Relaxed structures from a DFT study of P substituting for Al at the coincidence interface of RuAl(110) with Si-terminated 3C-SiC(111)

They can include metastable forms and reference structures, such as a clean host or a free molecule. Learned potentials proposed many of the starting structures, and made any amorphous part.

A periodic cell (Al77C80PRu78Si80), relaxed in r2SCAN with the first 66 atoms held:
316
Lattice="-8.9482 8.4365 0 -5.9655 -12.6547 0 -0.5415 -0.1772 22.9711" pbc="T T T"
Si -8.289 -10.577 20.204
Si -5.266 -9.76 20.234
Si -10.53 -8.459 20.198
Si -4.512 -6.818 20.2
Si -12.781 -6.377 20.186
Si -9.772 -5.571 20.23
Si -6.78 -4.674 20.187
Si -14.988 -4.277 20.176
Si -3.815 -3.89 20.176
Si -11.979 -3.455 20.225
Si -9.026 -2.583 20.207
Si -6.049 -1.75 20.206
Si -3.044 -0.958 20.249
Si -11.249 -0.465 20.199
Si -8.294 0.38 20.213
Si -5.274 1.254 20.211
Si -10.504 2.497 20.154
Si -7.533 3.328 20.23
Si -9.776 5.386 20.202
Si -7.515 -7.658 20.253
C -7.003 -9.369 20.807
C -9.242 -7.257 20.842
C -3.278 -5.556 20.793
C -11.516 -5.171 20.834
C -8.513 -4.281 20.769
C -5.529 -3.414 20.829
C -2.553 -2.675 20.818
C -10.742 -2.168 20.755
C -12.961 -0.067 20.777
C -10.011 0.809 20.804
C -7.011 1.589 20.839
C -9.258 3.713 20.79
C -6.299 4.602 20.774
C -8.579 6.693 20.828
C -6.235 -6.356 20.936
C -13.73 -3.068 20.883
C -7.768 -1.312 20.882
C -4.812 -0.457 20.858
C -1.851 0.372 20.894
C -4.04 2.533 20.858
Ru -6.372 -0.106 22.499
Ru -6.388 -4.475 22.636
Ru -15.377 -4.432 22.608
Ru -3.488 -0.151 22.619
Ru -9.481 -8.559 22.699
Ru -6.478 -8.618 22.744
Ru -3.326 -4.41 22.695
Ru -9.369 -4.341 22.678
Ru -9.439 -0.077 22.74
Al -11.008 1.851 22.734
Al -10.937 -6.439 22.801
Ru -12.351 -4.352 22.76
Al -4.968 -2.362 22.795
Al -2.024 -2.256 22.817
Al -10.909 -2.214 22.808
Al -7.884 -2.237 22.832
Al -7.847 1.945 22.787
Ru -6.439 4.141 22.818
Al -7.944 6.161 22.79
Al -7.885 -10.7 22.891
Al -7.975 -6.51 22.857
Al -4.991 -6.472 22.894
Al -13.923 -2.303 22.874
Ru -12.575 -0.149 22.872
Al -4.851 2.02 22.853
Ru -9.382 3.953 22.886
Al -7.369 -4.181 1.828
Al -4.39 -4.202 1.836
Ru -5.88 -2.082 1.836
Al -4.423 0.022 1.849
Ru -8.902 2.184 1.821
Ru -8.885 6.323 1.835
Ru -5.905 -10.543 1.909
Al -10.321 -8.408 1.907
Al -7.415 -8.407 1.865
Ru -11.86 -6.3 1.897
Ru -8.897 -6.268 1.89
Ru -5.919 -6.301 1.932
Al -13.361 -4.2 1.898
Al -10.404 -4.167 1.91
Ru -11.873 -2.055 1.887
Ru -8.868 -2.082 1.858
Ru -2.935 -2.061 1.862
Al -10.332 0.023 1.906
Al -7.375 0.032 1.859
Al -1.398 0.003 1.888
Ru -11.867 2.105 1.905
Ru -5.878 2.131 1.855
Ru -2.896 2.1 1.905
Al -4.479 -8.417 1.987
Al -10.455 4.257 1.953
Al -7.351 4.25 1.989
Al -7.377 -10.536 4.029
Ru -8.866 -8.418 3.992
Ru -5.929 -8.419 4.026
Al -10.37 -6.297 4.007
Al -7.401 -6.295 4.019
Al -4.41 -6.308 4.041
Ru -14.846 -4.207 3.995
Ru -11.883 -4.191 3.995
Ru -8.872 -4.18 3.965
Ru -5.89 -4.184 3.961
Ru -2.948 -4.193 4.004
Al -13.363 -2.078 4.033
Al -10.377 -2.072 3.987
Al -7.384 -2.072 3.982
Al -4.4 -2.076 4.004
Al -1.435 -2.088 3.995
Ru -11.863 0.037 4.018
Ru -8.877 0.043 3.977
Ru -5.899 0.027 3.959
Ru -2.915 0.018 3.985
Al -10.371 2.141 4.016
Al -7.413 2.143 3.978
Al -4.406 2.131 4.007
Ru -8.904 4.244 3.999
Ru -5.88 4.241 3.997
Al -7.407 6.343 3.998
Al -10.366 -4.185 6.042
Al -10.368 -8.411 6.081
Al -7.39 -8.419 6.124
Al -4.417 -8.406 6.117
Ru -11.876 -6.282 6.098
Ru -8.874 -6.299 6.112
Al -13.381 -4.185 6.111
Al -7.388 -4.186 6.051
Al -4.409 -4.195 6.112
Ru -11.858 -2.067 6.128
Ru -8.898 -2.071 6.089
Ru -5.892 -2.089 6.098
Al -10.375 0.044 6.105
Al -7.396 0.032 6.076
Al -4.406 0.019 6.067
Al -1.428 0.018 6.106
Ru -5.927 2.137 6.084
Ru -2.906 2.114 6.114
Ru -8.893 2.154 6.144
Al -10.392 4.246 6.114
Al -7.404 4.255 6.062
Ru -8.907 6.352 6.136
Ru -5.907 -10.528 6.161
Ru -5.905 -6.307 6.15
Ru -2.904 -2.087 6.154
Ru -11.864 2.15 6.156
Ru -8.897 -4.193 8.128
Al -7.41 -2.078 8.13
Al -4.442 2.134 8.106
Ru -8.892 -8.427 8.188
Al -10.374 -6.296 8.169
Ru -11.871 -4.162 8.195
Ru -5.934 -4.238 8.192
Al -4.401 -2.125 8.235
Al -13.343 -2.026 8.208
Al -10.379 -2.044 8.239
Ru -5.872 0.009 8.152
Ru -2.933 -0.015 8.236
Ru -8.885 0.058 8.203
Al -7.369 2.137 8.249
Ru -8.872 4.262 8.229
Ru -5.938 4.269 8.155
Al -7.406 6.353 8.2
Al -7.395 -10.546 8.267
Ru -5.906 -8.382 8.266
Al -7.426 -6.326 8.278
Al -4.421 -6.297 8.297
Ru -14.838 -4.235 8.301
Ru -2.905 -4.185 8.278
Al -1.425 -2.087 8.338
Ru -11.879 0.082 8.253
Al -10.366 2.149 8.321
P -13.271 -4.079 10.007
Al -10.464 -8.324 10.121
Al -7.426 -8.516 10.205
Al -7.501 -4.203 10.175
Al -4.514 -4.208 10.161
Al -10.241 -4.097 10.209
Al -10.407 0.052 10.237
Al -7.283 0.065 10.187
Al -10.264 4.21 10.222
Al -7.353 4.306 10.203
Al -4.423 -8.467 10.289
Ru -11.941 -6.146 10.31
Ru -5.986 -2.109 10.258
Ru -8.832 -2.037 10.303
Al -4.458 -0.122 10.271
Al -1.586 0.075 10.289
Ru -5.71 2.119 10.335
Ru -5.831 -10.625 10.366
Ru -9.04 -6.295 10.381
Ru -11.869 -2.194 10.441
Ru -3.035 2.143 10.362
Ru -8.776 2.098 10.534
Ru -11.968 2.191 10.634
Ru -6.084 -6.305 10.82
Ru -8.82 6.707 10.789
Ru -2.879 -2.302 10.858
Si -10.399 2.405 12.524
Si -8.299 -10.545 12.614
Si -5.366 -9.781 12.584
Si -4.502 -6.833 12.601
Si -12.712 -6.406 12.568
Si -9.741 -5.515 12.579
Si -15.017 -4.201 12.642
Si -11.99 -3.313 12.624
Si -9.036 -2.542 12.628
Si -6.072 -1.66 12.578
Si -11.314 -0.585 12.641
Si -5.355 1.322 12.628
Si -7.61 3.24 12.603
Si -9.802 5.448 12.647
Si -10.558 -8.531 12.67
Si -7.58 -7.588 12.655
Si -6.783 -4.632 12.675
Si -3.847 -3.783 12.652
Si -3.124 -0.78 12.713
Si -8.334 0.473 12.654
C -3.275 -5.512 13.131
C -6.278 -6.355 13.202
C -11.502 -5.072 13.195
C -2.581 -2.521 13.217
C -8.507 6.713 13.175
C -7.067 -9.284 13.289
C -9.313 -7.222 13.276
C -8.519 -4.245 13.288
C -5.551 -3.374 13.289
C -13.748 -3.001 13.297
C -7.792 -1.254 13.275
C -4.844 -0.393 13.292
C -13.041 -0.083 13.269
C -1.825 0.418 13.302
C -10.077 0.741 13.308
C -9.315 3.767 13.283
C -6.337 4.557 13.251
C -10.73 -2.176 13.404
C -7.062 1.645 13.383
C -4.059 2.491 13.361
Si -3.297 -5.543 15.103
Si -11.515 -5.095 15.124
Si -6.314 4.584 15.149
Si -8.533 6.704 15.133
Si -7.057 -9.302 15.174
Si -9.291 -7.215 15.176
Si -6.284 -6.373 15.153
Si -8.531 -4.25 15.17
Si -5.557 -3.396 15.168
Si -13.757 -2.991 15.171
Si -2.593 -2.551 15.162
Si -10.758 -2.158 15.229
Si -7.795 -1.281 15.169
Si -4.827 -0.422 15.179
Si -13.022 -0.062 15.158
Si -1.829 0.404 15.186
Si -10.043 0.775 15.177
Si -7.052 1.653 15.218
Si -4.059 2.499 15.219
Si -9.3 3.755 15.158
C -5.034 -5.11 15.735
C -11.04 4.182 15.747
C -6.543 -10.998 15.798
C -8.775 -8.89 15.83
C -5.796 -8.057 15.792
C -11.032 -6.79 15.766
C -8.02 -5.955 15.774
C -13.26 -4.696 15.762
C -10.265 -3.863 15.818
C -7.282 -2.986 15.795
C -4.31 -2.13 15.784
C -12.51 -1.741 15.811
C -1.324 -1.311 15.762
C -9.516 -0.891 15.831
C -6.545 -0.036 15.835
C -3.556 0.801 15.831
C -11.779 1.215 15.766
C -8.803 2.064 15.797
C -5.8 2.916 15.823
C -8.047 5.015 15.768
Si -6.542 -11 17.686
Si -8.775 -8.888 17.712
Si -5.789 -8.066 17.697
Si -11.027 -6.795 17.671
Si -8.023 -5.96 17.685
Si -5.041 -5.118 17.651
Si -13.257 -4.692 17.665
Si -10.267 -3.856 17.705
Si -7.284 -2.993 17.683
Si -4.308 -2.15 17.684
Si -12.503 -1.739 17.695
Si -1.327 -1.323 17.68
Si -9.519 -0.887 17.697
Si -6.543 -0.034 17.71
Si -3.557 0.801 17.711
Si -11.768 1.209 17.664
Si -8.784 2.058 17.681
Si -5.795 2.921 17.696
Si -11.031 4.168 17.657
Si -8.042 5.004 17.674
C -8.274 -10.595 18.324
C -5.283 -9.768 18.321
C -10.514 -8.473 18.302
C -7.508 -7.633 18.34
C -4.547 -6.798 18.3
C -12.772 -6.38 18.29
C -9.766 -5.553 18.318
C -6.769 -4.697 18.286
C -15.002 -4.267 18.29
C -3.813 -3.848 18.275
C -12.013 -3.443 18.312
C -9.006 -2.583 18.315
C -6.035 -1.732 18.321
C -3.06 -0.901 18.337
C -11.253 -0.472 18.291
C -8.275 0.371 18.323
C -5.284 1.231 18.329
C -10.523 2.475 18.27
C -7.532 3.31 18.311
C -9.777 5.421 18.288

A periodic cell (Al77C80PRu78Si80), relaxed in r2SCAN with the first 66 atoms held:
316
Lattice="-8.9482 8.4365 0 -5.9655 -12.6547 0 -0.5415 -0.1772 22.9711" pbc="T T T"
Si -8.289 -10.577 20.204
Si -5.266 -9.76 20.234
Si -10.53 -8.459 20.198
Si -4.512 -6.818 20.2
Si -12.781 -6.377 20.186
Si -9.772 -5.571 20.23
Si -6.78 -4.674 20.187
Si -14.988 -4.277 20.176
Si -3.815 -3.89 20.176
Si -11.979 -3.455 20.225
Si -9.026 -2.583 20.207
Si -6.049 -1.75 20.206
Si -3.044 -0.958 20.249
Si -11.249 -0.465 20.199
Si -8.294 0.38 20.213
Si -5.274 1.254 20.211
Si -10.504 2.497 20.154
Si -7.533 3.328 20.23
Si -9.776 5.386 20.202
Si -7.515 -7.658 20.253
C -7.003 -9.369 20.807
C -9.242 -7.257 20.842
C -3.278 -5.556 20.793
C -11.516 -5.171 20.834
C -8.513 -4.281 20.769
C -5.529 -3.414 20.829
C -2.553 -2.675 20.818
C -10.742 -2.168 20.755
C -12.961 -0.067 20.777
C -10.011 0.809 20.804
C -7.011 1.589 20.839
C -9.258 3.713 20.79
C -6.299 4.602 20.774
C -8.579 6.693 20.828
C -6.235 -6.356 20.936
C -13.73 -3.068 20.883
C -7.768 -1.312 20.882
C -4.812 -0.457 20.858
C -1.851 0.372 20.894
C -4.04 2.533 20.858
Ru -6.372 -0.106 22.499
Ru -6.388 -4.475 22.636
Ru -15.377 -4.432 22.608
Ru -3.488 -0.151 22.619
Ru -9.481 -8.559 22.699
Ru -6.478 -8.618 22.744
Ru -3.326 -4.41 22.695
Ru -9.369 -4.341 22.678
Ru -9.439 -0.077 22.74
Al -11.008 1.851 22.734
Al -10.937 -6.439 22.801
Ru -12.351 -4.352 22.76
Al -4.968 -2.362 22.795
Al -2.024 -2.256 22.817
Al -10.909 -2.214 22.808
Al -7.884 -2.237 22.832
Al -7.847 1.945 22.787
Ru -6.439 4.141 22.818
Al -7.944 6.161 22.79
Al -7.885 -10.7 22.891
Al -7.975 -6.51 22.857
Al -4.991 -6.472 22.894
Al -13.923 -2.303 22.874
Ru -12.575 -0.149 22.872
Al -4.851 2.02 22.853
Ru -9.382 3.953 22.886
Al -7.371 -4.181 1.83
Al -4.386 -4.201 1.833
Ru -5.879 -2.082 1.834
Ru -8.9 2.185 1.821
Ru -8.887 6.325 1.834
Ru -5.907 -10.543 1.909
Al -10.321 -8.408 1.907
Al -7.415 -8.406 1.864
Ru -11.86 -6.3 1.894
Ru -8.898 -6.267 1.886
Ru -5.916 -6.3 1.929
Al -13.362 -4.199 1.899
Al -10.404 -4.166 1.908
Ru -11.873 -2.054 1.887
Ru -8.869 -2.081 1.857
Ru -2.934 -2.059 1.863
Al -10.332 0.024 1.905
Al -7.374 0.032 1.859
Al -4.423 0.024 1.85
Al -1.399 0.005 1.889
Ru -11.866 2.107 1.904
Ru -5.879 2.132 1.855
Ru -2.896 2.101 1.907
Al -4.477 -8.417 1.988
Al -10.454 4.258 1.954
Al -7.352 4.252 1.99
Al -7.374 -10.533 4.037
Ru -8.865 -8.416 3.992
Ru -5.928 -8.415 4.026
Al -10.374 -6.296 4.004
Al -7.398 -6.29 4.006
Al -4.406 -6.307 4.038
Ru -14.85 -4.205 3.996
Ru -11.883 -4.189 3.994
Ru -8.881 -4.177 3.964
Ru -5.883 -4.182 3.951
Ru -2.944 -4.192 4.005
Al -13.371 -2.077 4.028
Al -10.382 -2.071 3.992
Al -7.377 -2.073 3.975
Al -4.397 -2.074 4.005
Al -1.433 -2.087 3.999
Ru -11.863 0.036 4.02
Ru -8.876 0.043 3.974
Ru -5.897 0.029 3.961
Ru -2.914 0.021 3.987
Al -10.37 2.14 4.016
Al -7.413 2.143 3.98
Al -4.406 2.134 4.008
Ru -8.904 4.244 4.003
Ru -5.883 4.243 4
Al -7.415 6.345 3.985
Al -7.377 -4.177 6.028
Al -10.373 -8.406 6.079
Al -7.388 -8.415 6.124
Al -4.419 -8.4 6.124
Ru -11.905 -6.282 6.083
Ru -8.863 -6.288 6.089
Ru -5.906 -6.302 6.141
Al -13.375 -4.179 6.107
Al -10.386 -4.18 6.056
Al -4.405 -4.193 6.104
Ru -11.883 -2.067 6.127
Ru -8.884 -2.073 6.075
Ru -5.887 -2.083 6.099
Al -10.372 0.04 6.106
Al -7.395 0.033 6.081
Al -4.4 0.023 6.074
Al -1.431 0.023 6.108
Ru -8.894 2.15 6.147
Ru -5.924 2.137 6.086
Ru -2.908 2.125 6.118
Al -10.385 4.244 6.118
Al -7.408 4.246 6.073
Ru -8.897 6.349 6.14
Ru -5.898 -10.517 6.173
Ru -2.901 -2.088 6.157
Ru -11.86 2.149 6.156
Al -10.393 -6.339 8.07
Ru -8.906 -4.189 8.137
Al -7.4 -2.075 8.132
Al -10.397 -2.006 8.138
Al -4.438 2.142 8.107
Ru -8.89 -8.398 8.193
Ru -14.865 -4.219 8.228
Ru -11.812 -4.187 8.241
Ru -5.935 -4.239 8.175
Al -4.4 -2.123 8.242
Ru -8.876 0.049 8.218
Ru -5.874 0.014 8.158
Ru -2.935 -0.015 8.247
Al -7.374 2.139 8.249
Ru -8.873 4.267 8.238
Ru -5.939 4.264 8.166
Al -7.407 -10.53 8.259
Ru -5.903 -8.374 8.271
Al -7.418 -6.319 8.267
Al -4.419 -6.297 8.288
Ru -2.91 -4.192 8.272
Al -13.329 -2.075 8.284
Al -1.428 -2.092 8.345
Ru -11.881 0.084 8.259
Al -10.36 2.147 8.323
Al -7.41 6.38 8.266
P -10.26 -4.013 10.012
Al -10.417 -8.35 10.127
Al -7.451 -8.492 10.21
Al -7.447 -4.187 10.168
Al -4.519 -4.204 10.151
Al -13.348 -4.129 10.193
Ru -8.912 -2.137 10.249
Al -7.293 0.038 10.206
Al -10.399 0.053 10.244
Al -10.268 4.209 10.226
Al -7.353 4.284 10.213
Al -4.408 -8.463 10.293
Ru -11.84 -6.243 10.33
Ru -9.175 -6.089 10.301
Ru -5.991 -2.109 10.265
Al -4.449 -0.131 10.281
Al -1.489 0.058 10.259
Ru -5.713 2.103 10.331
Ru -5.879 -10.535 10.382
Ru -11.767 -2.185 10.441
Ru -3.026 2.124 10.356
Ru -8.777 2.079 10.539
Ru -11.986 2.204 10.647
Ru -8.851 6.496 10.739
Ru -6.133 -6.317 10.843
Ru -2.913 -2.292 10.844
Si -12.731 -6.392 12.543
Si -10.399 2.405 12.53
Si -8.294 -10.54 12.609
Si -5.365 -9.778 12.599
Si -4.504 -6.835 12.605
Si -9.75 -5.521 12.587
Si -15.007 -4.191 12.622
Si -3.852 -3.782 12.646
Si -12.007 -3.315 12.628
Si -9.016 -2.519 12.622
Si -6.067 -1.654 12.58
Si -11.308 -0.576 12.645
Si -5.351 1.325 12.63
Si -7.61 3.246 12.614
Si -10.559 -8.511 12.674
Si -7.577 -7.596 12.673
Si -6.785 -4.631 12.675
Si -3.12 -0.78 12.705
Si -8.329 0.486 12.66
Si -9.806 5.432 12.664
C -3.278 -5.51 13.127
C -6.278 -6.355 13.205
C -11.505 -5.07 13.191
C -2.585 -2.523 13.213
C -6.342 4.571 13.248
C -8.52 6.719 13.166
C -7.066 -9.287 13.304
C -9.304 -7.218 13.29
C -8.525 -4.238 13.267
C -5.553 -3.374 13.289
C -13.749 -2.994 13.32
C -7.785 -1.243 13.28
C -4.84 -0.389 13.295
C -13.037 -0.082 13.274
C -1.821 0.418 13.291
C -10.074 0.744 13.315
C -9.317 3.758 13.299
C -10.728 -2.178 13.386
C -7.057 1.652 13.389
C -4.058 2.501 13.356
Si -3.298 -5.542 15.103
Si -11.517 -5.096 15.119
Si -6.316 4.588 15.148
Si -8.537 6.702 15.13
Si -7.058 -9.305 15.184
Si -9.29 -7.215 15.181
Si -6.286 -6.372 15.155
Si -8.534 -4.247 15.161
Si -5.558 -3.396 15.168
Si -13.758 -2.992 15.184
Si -2.596 -2.552 15.16
Si -10.757 -2.16 15.221
Si -7.791 -1.277 15.17
Si -4.825 -0.42 15.179
Si -13.021 -0.062 15.161
Si -1.827 0.403 15.18
Si -10.042 0.776 15.182
Si -7.049 1.656 15.223
Si -4.058 2.502 15.216
Si -9.301 3.75 15.167
C -5.035 -5.11 15.735
C -11.042 4.181 15.748
C -6.545 -11.001 15.805
C -8.776 -8.891 15.837
C -5.796 -8.056 15.795
C -11.033 -6.789 15.768
C -8.021 -5.951 15.773
C -13.261 -4.699 15.763
C -10.266 -3.863 15.813
C -7.284 -2.985 15.79
C -4.312 -2.13 15.784
C -12.507 -1.741 15.813
C -1.326 -1.312 15.76
C -9.516 -0.893 15.829
C -6.543 -0.034 15.838
C -3.554 0.803 15.827
C -11.779 1.217 15.768
C -8.801 2.062 15.804
C -5.799 2.92 15.824
C -8.049 5.015 15.77
Si -6.544 -11.001 17.689
Si -8.776 -8.887 17.715
Si -5.789 -8.066 17.699
Si -11.028 -6.794 17.671
Si -8.024 -5.958 17.685
Si -5.041 -5.118 17.652
Si -13.257 -4.694 17.666
Si -10.268 -3.856 17.702
Si -7.285 -2.993 17.68
Si -4.309 -2.15 17.684
Si -12.501 -1.739 17.696
Si -1.328 -1.323 17.68
Si -9.519 -0.888 17.696
Si -6.542 -0.033 17.711
Si -3.557 0.802 17.709
Si -11.768 1.21 17.665
Si -8.783 2.057 17.684
Si -5.795 2.923 17.697
Si -11.032 4.168 17.658
Si -8.042 5.004 17.674
C -8.274 -10.594 18.326
C -5.283 -9.769 18.321
C -10.514 -8.471 18.304
C -7.508 -7.632 18.34
C -4.547 -6.797 18.301
C -12.773 -6.381 18.292
C -9.766 -5.552 18.318
C -6.769 -4.696 18.286
C -15.002 -4.268 18.291
C -3.813 -3.848 18.276
C -12.014 -3.444 18.312
C -9.007 -2.583 18.314
C -6.036 -1.732 18.32
C -3.061 -0.9 18.337
C -11.253 -0.472 18.292
C -8.275 0.37 18.324
C -5.283 1.232 18.328
C -10.523 2.475 18.271
C -7.531 3.31 18.313
C -9.778 5.421 18.288
